Relaxed structures: Al0.5Ga0.5N/GaN on GaN(0001)

Each layer is strained to the substrate's lattice, and an alloy is one quasirandom cell.

A superlattice of the two layers (Al12Ga36N48), relaxed in r2SCAN:
96
Lattice="6.364 0 0 -3.182 5.5114 0 0 0 30.6939" pbc="T T T"
N 3.145 1.857 0.643
N 0.036 1.855 0.656
N -1.593 4.594 0.671
N 1.593 4.552 0.655
Al 1.596 0.918 1.233
Ga 4.768 0.919 1.238
Al -0.001 3.675 1.226
Al 3.183 3.67 1.232
N 1.63 0.937 3.128
N 3.182 3.633 3.125
N 0.002 3.677 3.113
N 4.737 0.936 3.189
Ga 0.008 1.839 3.756
Al 3.175 1.843 3.762
Ga -1.594 4.593 3.755
Ga 1.596 4.584 3.772
N 0.004 1.838 5.701
N 3.177 1.881 5.664
N -1.627 4.576 5.711
N 1.626 4.572 5.732
Ga 1.599 0.921 6.324
Ga 4.765 0.927 6.315
Ga -0.006 3.676 6.327
Al 3.187 3.668 6.314
N 3.223 3.651 8.211
N 1.594 0.917 8.288
N 4.772 0.961 8.274
N -0.037 3.655 8.278
Al 0.004 1.837 8.847
Al 3.179 1.844 8.839
Al -1.597 4.591 8.846
Ga 1.601 4.587 8.838
N 0.036 1.855 10.735
N 3.146 1.863 10.726
N -1.597 4.593 10.748
N 1.596 4.553 10.785
Al 1.594 0.92 11.327
Ga 4.77 0.927 11.341
Al -0.006 3.672 11.325
Al 3.188 3.67 11.341
N 1.628 0.939 13.224
N 3.186 3.631 13.233
N -0.003 3.673 13.211
N 4.738 0.941 13.288
Ga 0.008 1.839 13.866
Al 3.175 1.84 13.863
Ga -1.591 4.594 13.857
Ga 1.592 4.585 13.861
N 0.002 1.838 15.816
N 3.177 1.838 15.759
N -1.592 4.593 15.81
N 1.591 4.59 15.814
Ga 1.597 0.921 16.438
Ga 4.765 0.922 16.43
Ga -0.001 3.675 16.444
Ga 3.182 3.667 16.435
N 1.594 0.919 18.393
N 4.769 0.92 18.389
N -0.001 3.674 18.396
N 3.182 3.671 18.391
Ga -0.001 1.836 19.023
Ga 3.182 1.837 19.032
Ga -1.592 4.593 19.026
Ga 1.591 4.593 19.022
N -0.001 1.836 20.98
N 3.182 1.837 20.987
N -1.592 4.593 20.982
N 1.591 4.593 20.98
Ga 1.59 0.918 21.617
Ga 4.773 0.918 21.617
Ga 0 3.674 21.614
Ga 3.181 3.675 21.617
N 1.59 0.919 23.573
N 4.773 0.918 23.574
N 0 3.674 23.571
N 3.181 3.674 23.574
Ga -0.001 1.837 24.207
Ga 3.182 1.837 24.207
Ga -1.591 4.592 24.204
Ga 1.59 4.593 24.208
N -0.001 1.837 26.164
N 3.182 1.837 26.165
N -1.591 4.592 26.16
N 1.59 4.593 26.165
Ga 1.59 0.917 26.795
Ga 4.773 0.919 26.799
Ga -0.002 3.674 26.797
Ga 3.184 3.675 26.795
N 1.59 0.916 28.749
N 4.774 0.917 28.759
N -0.002 3.675 28.754
N 3.184 3.676 28.751
Ga 0.003 1.837 29.389
Ga 3.179 1.838 29.382
Ga -1.592 4.593 29.395
Ga 1.592 4.59 29.389
